Relaxed crystal structures

La3Mg2NbO9 (P-3m1), relaxed in r2SCAN:
{"group": "P-3m1", "cell": {"a": 5.596, "c": 6.912}, "sites": [["La", "1a", 0, 0, 0], ["La", "2d", "1/3", "2/3", 0.2783], ["Nb", "1b", 0, 0, 0.5], ["Mg", "2d", "1/3", "2/3", 0.8272], ["O", "3e", 0.5, 0, 0], ["O", "6i", 0.1618, 0.8382, 0.6704]]}

Ba2LaAl2NbO9 (P-3m1), relaxed in r2SCAN:
{"group": "P-3m1", "cell": {"a": 5.555, "c": 6.803}, "sites": [["La", "1a", 0, 0, 0], ["Ba", "2d", "1/3", "2/3", 0.3275], ["Nb", "1b", 0, 0, 0.5], ["Al", "2d", "1/3", "2/3", 0.8483], ["O", "3e", 0.5, 0, 0], ["O", "6i", 0.1655, 0.8345, 0.6769]]}

Ba2LaSc2NbO9 (P-3m1), relaxed in r2SCAN:
{"group": "P-3m1", "cell": {"a": 5.825, "c": 7.041}, "sites": [["La", "1a", 0, 0, 0], ["Ba", "2d", "1/3", "2/3", 0.3253], ["Nb", "1b", 0, 0, 0.5], ["Sc", "2d", "1/3", "2/3", 0.8371], ["O", "3e", 0.5, 0, 0], ["O", "6i", 0.1572, 0.8428, 0.6696]]}

Ba2LaSc2NbO9 (P321), no spin, relaxed in r2SCAN:
{"group": "P321", "cell": {"a": 5.801, "c": 7.087}, "sites": [["La", "1a", 0, 0, 0], ["Ba", "2d", "1/3", "2/3", 0.3304], ["Nb", "1b", 0, 0, 0.5], ["Sc", "2d", "1/3", "2/3", 0.8387], ["O", "3e", 0.4224, 0, 0], ["O", "6g", 0.1392, 0.8209, 0.6669]]}

Sr2LaAl2NbO9 (P-3m1), relaxed in r2SCAN:
{"group": "P-3m1", "cell": {"a": 5.445, "c": 6.724}, "sites": [["La", "1a", 0, 0, 0], ["Sr", "2d", "1/3", "2/3", 0.3199], ["Nb", "1b", 0, 0, 0.5], ["Al", "2d", "1/3", "2/3", 0.8447], ["O", "3e", 0.5, 0, 0], ["O", "6i", 0.1682, 0.8318, 0.6747]]}
